Relaxed surfaces of SeO2 (P212121)

Miller indices refer to the conventional cell with roughly a = 5.0 Å, b = 8.1 Å, c = 4.3 Å. A slab's termination, or an adsorbate's site, needn't be the most stable one. Unless it was free, the lattice is the bulk crystal's, which may come from another functional.

A (110) slab (24 O and 12 Se atoms), relaxed in r2SCAN+rVV10:
36
Lattice="4.2844 0 0 0 9.4516 0 0 0 25.2233" pbc="T T F"
O 2.957 6.339 6.871
Se 2.905 4.765 7.219
O 3.438 1.934 7.379
O 1.212 4.523 7.754
Se 1.408 8.217 8.013
O 3.092 8.793 8.066
O 0.951 0.4 8.711
Se 3.534 1.05 8.711
O 3.352 4.691 9.001
O 1.289 7.254 9.317
Se 0.76 4.433 9.574
O 0.864 2.839 9.819
O 2.954 9.044 11.201
Se 2.844 7.442 11.425
O 3.464 4.59 11.626
O 1.163 7.194 11.994
Se 1.42 1.378 12.258
O 3.096 2.006 12.277
O 0.953 3.05 12.947
Se 3.562 3.677 12.966
O 3.306 7.313 13.229
O 1.321 0.465 13.597
Se 0.702 7.065 13.798
O 0.811 5.463 14.022
O 3.006 2.216 15.404
Se 2.902 0.622 15.65
O 3.431 7.253 15.907
O 1.21 0.364 16.222
Se 1.392 4.005 16.512
O 3.093 4.655 16.512
O 0.95 5.714 17.157
Se 3.55 6.29 17.211
O 3.354 0.532 17.469
O 1.295 3.122 17.844
Se 0.763 0.291 18.004
O 0.815 8.168 18.352

A (210) slab (40 O and 20 Se atoms), relaxed in r2SCAN+rVV10 with the first 24 atoms held:
60
Lattice="4.2844 0 0 0 16.809 0 0 0 26.366" pbc="T T F"
O 3.341 2.505 11.047
Se 1.406 6.15 10.991
O 3.086 6.747 11.176
O 3.445 9.412 11.207
O 0.839 0.509 11.362
Se 0.736 2.118 11.538
Se 2.878 12.219 11.718
O 2.981 13.828 11.894
O 1.303 4.925 12.049
O 0.944 7.59 12.079
O 1.198 11.832 12.209
Se 3.549 8.187 12.265
O 3.341 11.651 13.43
Se 1.406 15.296 13.375
O 3.445 1.749 13.59
O 3.086 15.893 13.56
O 0.839 9.655 13.746
Se 0.736 11.264 13.922
Se 2.878 4.556 14.101
O 2.981 6.165 14.278
O 1.303 14.071 14.433
O 0.944 16.736 14.463
Se 3.549 0.524 14.648
O 1.198 4.169 14.593
Se 2.87 10.688 7.014
O 2.928 12.301 7.004
O 1.178 10.328 7.43
Se 1.38 13.823 8.601
O 3.314 10.213 8.708
O 3.414 0.261 8.777
O 3.063 14.388 8.772
O 0.79 8.142 8.953
Se 0.728 9.721 9.185
Se 2.887 3.046 9.347
O 2.951 4.656 9.436
O 1.281 12.577 9.636
O 0.922 15.243 9.674
O 1.197 2.681 9.806
Se 3.505 15.869 9.835
O 3.336 3.973 15.809
Se 1.362 7.596 15.768
O 3.06 8.252 15.907
O 3.412 10.917 16.013
O 0.834 2.012 16.157
Se 0.734 3.628 16.309
Se 2.86 13.695 16.469
O 2.953 15.303 16.645
O 0.916 9.099 16.82
O 1.279 6.423 16.852
Se 3.515 9.635 17.009
O 1.173 13.296 16.953
Se 1.365 16.742 18.135
O 3.317 13.152 18.205
O 3.067 0.584 18.264
O 3.446 3.276 18.443
O 0.785 11.173 18.627
Se 0.727 12.781 18.666
O 0.918 1.415 19.238
O 1.295 15.563 19.214
Se 3.508 1.96 19.369

A (100) slab (24 O and 12 Se atoms), relaxed in r2SCAN+rVV10:
36
Lattice="4.2844 0 0 0 8.0252 0 0 0 28.2036" pbc="T T F"
Se 2.852 0.743 7.027
O 1.165 0.279 7.31
O 2.924 2.28 7.524
O 0.789 5.752 8.088
O 3.297 7.784 8.482
Se 0.711 7.178 8.8
Se 1.424 3.24 9.424
O 3.107 3.727 9.806
O 1.306 1.756 10.07
O 3.455 6.275 10.611
O 0.961 4.292 10.902
Se 3.566 4.787 11.258
Se 2.876 0.797 11.939
O 1.196 0.277 12.286
O 2.977 2.277 12.593
O 0.843 5.767 13.115
O 3.338 7.762 13.4
Se 0.735 7.252 13.757
Se 1.407 3.24 14.447
O 3.089 3.749 14.804
O 1.299 1.754 15.088
O 3.45 6.29 15.611
O 0.946 4.289 15.918
Se 3.551 4.809 16.265
Se 2.861 0.774 16.946
O 1.181 0.279 17.301
O 2.972 2.263 17.593
O 0.836 5.769 18.134
O 3.32 7.739 18.398
Se 0.719 7.252 18.779
Se 1.431 3.166 19.404
O 3.129 3.772 19.721
O 1.353 1.739 20.116
O 3.502 6.293 20.68
O 0.978 4.292 20.894
Se 3.574 4.756 21.176

A (120) slab (32 O and 16 Se atoms), relaxed in r2SCAN+rVV10 with the first 23 atoms held:
48
Lattice="4.2844 0 0 0 12.8111 0 0 0 28.3823" pbc="T T F"
O 1.198 1.518 11.453
O 1.303 4.617 12.049
O 3.445 11.762 11.973
O 3.341 2.049 12.568
Se 0.736 2.003 13.192
O 2.981 6.89 13.205
O 3.086 9.534 13.435
Se 3.549 11.336 13.534
Se 1.406 8.935 13.615
O 0.944 10.737 13.714
O 0.839 0.569 13.944
Se 2.878 5.457 13.957
O 1.198 5.41 14.581
O 3.445 2.843 15.1
O 1.303 8.509 15.177
O 3.341 5.941 15.696
Se 0.736 5.895 16.32
O 2.981 10.782 16.333
O 3.086 0.615 16.563
Se 1.406 0.016 16.743
Se 3.549 2.417 16.662
O 0.944 1.818 16.842
O 0.839 4.461 17.072
O 2.955 12.018 7.047
Se 2.909 10.57 7.71
O 1.203 10.42 8.333
O 3.461 7.864 8.825
O 3.345 10.926 9.487
O 2.956 2.957 10.028
Se 0.76 10.919 10.05
O 3.087 5.661 10.346
Se 3.53 7.49 10.377
Se 1.402 5.11 10.5
O 0.947 6.873 10.634
Se 2.892 1.577 10.848
O 0.9 9.524 10.854
Se 2.88 9.352 17.078
O 1.189 9.283 17.701
O 3.449 6.769 18.248
O 1.294 12.408 18.288
O 3.332 9.851 18.828
Se 0.74 9.798 19.409
O 3.134 4.48 19.625
Se 3.586 6.273 19.784
Se 1.433 3.912 19.945
O 0.997 5.725 19.895
O 0.793 8.418 20.246
O 1.404 3.558 21.494
